Relaxed structures: P-3m1 CaZn2P2(0001) on F-43m GaP(111)B

4 cells of CaZn2P2(0001) on 4 of GaP(111)B, with [1-210] along [10-1]; the film is strained by −4.0% and −4.0% in the plane and +2.4% along its normal. The learned potential PET-MAD placed the film on the substrate, for up to three pairs of terminations. DFT then relaxed up to 6 Å on each side of the interface, with the rest of the substrate held and the rest of the film rigid, and the same atoms of each slab alone.

The strained slab of P-3m1 CaZn2P2(0001) alone (16 Ca, 32 P and 32 Zn atoms), relaxed in r2SCAN+rVV10:
80
Lattice="7.6854 0 0 -3.8427 6.6558 0 0 0 40.32" pbc="T T F"
Zn 3.827 0.009 7.388
Zn 7.67 0.009 7.388
Zn 1.906 3.337 7.388
Zn 5.749 3.337 7.388
P 1.906 1.119 7.82
P 5.749 1.119 7.82
P -0.015 4.447 7.82
P 3.828 4.447 7.82
Ca -0.015 2.228 9.743
Ca 3.827 2.228 9.743
Ca -1.937 5.555 9.743
Ca 1.906 5.555 9.743
P 3.828 0.009 11.563
P 7.67 0.009 11.563
P 1.906 3.337 11.563
P 5.749 3.337 11.563
Zn 1.906 1.118 12.317
Zn 5.749 1.118 12.317
Zn -0.015 4.446 12.317
Zn 3.828 4.446 12.317
Zn 3.828 0.009 14.094
Zn 7.671 0.009 14.094
Zn 1.907 3.337 14.094
Zn 5.749 3.337 14.094
P 1.906 1.119 14.856
P 5.749 1.119 14.856
P -0.015 4.447 14.856
P 3.828 4.447 14.856
Ca -0.015 2.228 16.683
Ca 3.828 2.228 16.683
Ca -1.936 5.556 16.683
Ca 1.906 5.556 16.683
P 3.827 0.009 18.51
P 7.67 0.009 18.51
P 1.906 3.337 18.51
P 5.749 3.337 18.51
Zn 1.906 1.118 19.271
Zn 5.749 1.118 19.271
Zn -0.015 4.446 19.271
Zn 3.828 4.446 19.271
Zn 3.828 0.009 21.048
Zn 7.671 0.009 21.048
Zn 1.907 3.337 21.048
Zn 5.749 3.337 21.048
P 1.906 1.119 21.81
P 5.749 1.119 21.81
P -0.015 4.447 21.81
P 3.828 4.447 21.81
Ca -0.015 2.228 23.637
Ca 3.828 2.228 23.637
Ca -1.936 5.556 23.637
Ca 1.906 5.556 23.637
P 3.827 0.009 25.464
P 7.67 0.009 25.464
P 1.906 3.337 25.464
P 5.749 3.337 25.464
Zn 1.906 1.118 26.225
Zn 5.749 1.118 26.225
Zn -0.015 4.446 26.225
Zn 3.828 4.446 26.225
Zn 3.828 0.009 28.002
Zn 7.671 0.009 28.002
Zn 1.907 3.337 28.002
Zn 5.749 3.337 28.002
P 1.907 1.118 28.756
P 5.749 1.118 28.756
P -0.015 4.446 28.756
P 3.828 4.446 28.756
Ca -0.014 2.227 30.566
Ca 3.828 2.227 30.566
Ca -1.936 5.555 30.566
Ca 1.907 5.555 30.566
P 3.828 0.007 32.511
P 7.671 0.007 32.511
P 1.907 3.335 32.511
P 5.75 3.335 32.511
Zn 1.907 1.117 32.932
Zn 5.75 1.117 32.932
Zn -0.014 4.444 32.932
Zn 3.829 4.444 32.932

The interface (16 Ca, 32 Ga, 64 P and 32 Zn atoms), relaxed in r2SCAN+rVV10:
144
Lattice="7.6854 0 0 -3.8427 6.6558 0 0 0 67.2" pbc="T T F"
P 3.844 4.443 7.246
Ga 3.846 2.469 8.761
Ga -2.137 5.426 8.767
Ga 2.137 5.429 8.766
P 3.84 0.002 9.231
Ga 0.003 2.227 9.56
P 1.94 3.34 9.855
P 5.75 3.339 9.858
P 3.843 6.647 9.855
Ga 3.841 0.005 11.78
Ga -0.001 0.017 12.191
Ga -1.903 3.321 12.193
Ga 1.908 3.322 12.192
P 1.972 1.081 12.851
P 5.71 1.078 12.85
P 3.844 4.438 12.896
P 0.001 4.501 12.85
Ga 1.921 1.109 15.216
Ga 5.764 1.109 15.216
Ga 0 4.437 15.216
Ga 3.843 4.437 15.216
P 0 2.219 16
P 3.843 2.219 16
P -1.921 5.546 16
P 1.921 5.546 16
Ga 0 2.219 18.354
Ga 3.843 2.219 18.354
Ga -1.921 5.546 18.354
Ga 1.921 5.546 18.354
P 0 0 19.138
P 3.843 0 19.138
P -1.921 3.328 19.138
P 1.921 3.328 19.138
Ga 0 0 21.491
Ga 3.843 0 21.491
Ga -1.921 3.328 21.491
Ga 1.921 3.328 21.491
P 1.921 1.109 22.276
P 5.764 1.109 22.276
P 0 4.437 22.276
P 3.843 4.437 22.276
Ga 1.921 1.109 24.629
Ga 5.764 1.109 24.629
Ga 0 4.437 24.629
Ga 3.843 4.437 24.629
P 0 2.219 25.413
P 3.843 2.219 25.413
P -1.921 5.546 25.413
P 1.921 5.546 25.413
Ga -0.002 2.207 27.77
Ga 3.842 2.218 27.767
Ga -1.931 5.551 27.77
Ga 1.93 5.553 27.77
P -1.915 3.331 28.562
P 1.912 3.332 28.561
P -0.001 6.647 28.562
P 3.842 6.655 28.553
Ga 3.841 0.275 30.886
Ga 2.176 3.179 30.88
Ga 5.525 3.19 30.887
Ga 3.841 6.655 30.902
P 1.879 1.085 31.81
P 5.803 1.085 31.81
P 3.841 4.484 31.81
Zn 1.942 1.119 34.187
Zn 5.741 1.119 34.186
Zn 3.842 4.411 34.187
Zn -0.004 4.436 34.442
P -0.007 2.212 34.969
P 3.836 2.22 35.018
P -1.935 5.551 34.971
P 1.92 5.551 34.969
Ca 3.834 0.015 36.79
Ca 7.677 0.002 36.759
Ca 1.925 3.323 36.79
Ca 5.744 3.323 36.79
P 1.909 1.109 38.677
P 5.757 1.109 38.677
P -0.009 4.439 38.678
P 3.833 4.442 38.677
Zn -0.011 2.221 39.408
Zn 3.832 2.221 39.408
Zn -1.932 5.549 39.408
Zn 1.911 5.549 39.408
Zn 1.911 1.112 41.185
Zn 5.754 1.112 41.185
Zn -0.011 4.44 41.185
Zn 3.832 4.44 41.185
P -0.011 2.222 41.947
P 3.832 2.222 41.947
P -1.932 5.55 41.947
P 1.911 5.55 41.947
Ca 3.832 0.003 43.774
Ca 7.675 0.003 43.774
Ca 1.911 3.33 43.774
Ca 5.753 3.33 43.774
P 1.91 1.112 45.601
P 5.753 1.112 45.601
P -0.011 4.44 45.601
P 3.832 4.44 45.601
Zn -0.011 2.221 46.362
Zn 3.832 2.221 46.362
Zn -1.932 5.549 46.362
Zn 1.911 5.549 46.362
Zn 1.911 1.112 48.139
Zn 5.754 1.112 48.139
Zn -0.011 4.44 48.139
Zn 3.832 4.44 48.139
P -0.011 2.222 48.901
P 3.832 2.222 48.901
P -1.932 5.55 48.901
P 1.911 5.55 48.901
Ca 3.832 0.003 50.728
Ca 7.675 0.003 50.728
Ca 1.911 3.33 50.728
Ca 5.753 3.33 50.728
P 1.91 1.112 52.555
P 5.753 1.112 52.555
P -0.011 4.44 52.555
P 3.832 4.44 52.555
Zn -0.011 2.221 53.316
Zn 3.832 2.221 53.316
Zn -1.932 5.549 53.316
Zn 1.911 5.549 53.316
Zn 1.911 1.112 55.094
Zn 5.754 1.112 55.094
Zn -0.011 4.44 55.094
Zn 3.832 4.44 55.094
P -0.01 2.221 55.847
P 3.832 2.221 55.847
P -1.932 5.549 55.847
P 1.911 5.549 55.847
Ca 3.833 0.002 57.657
Ca 7.675 0.002 57.657
Ca 1.911 3.33 57.657
Ca 5.754 3.33 57.657
P 1.911 1.11 59.603
P 5.754 1.11 59.603
P -0.01 4.438 59.603
P 3.833 4.438 59.603
Zn -0.01 2.219 60.023
Zn 3.833 2.219 60.023
Zn -1.931 5.547 60.023
Zn 1.912 5.547 60.023
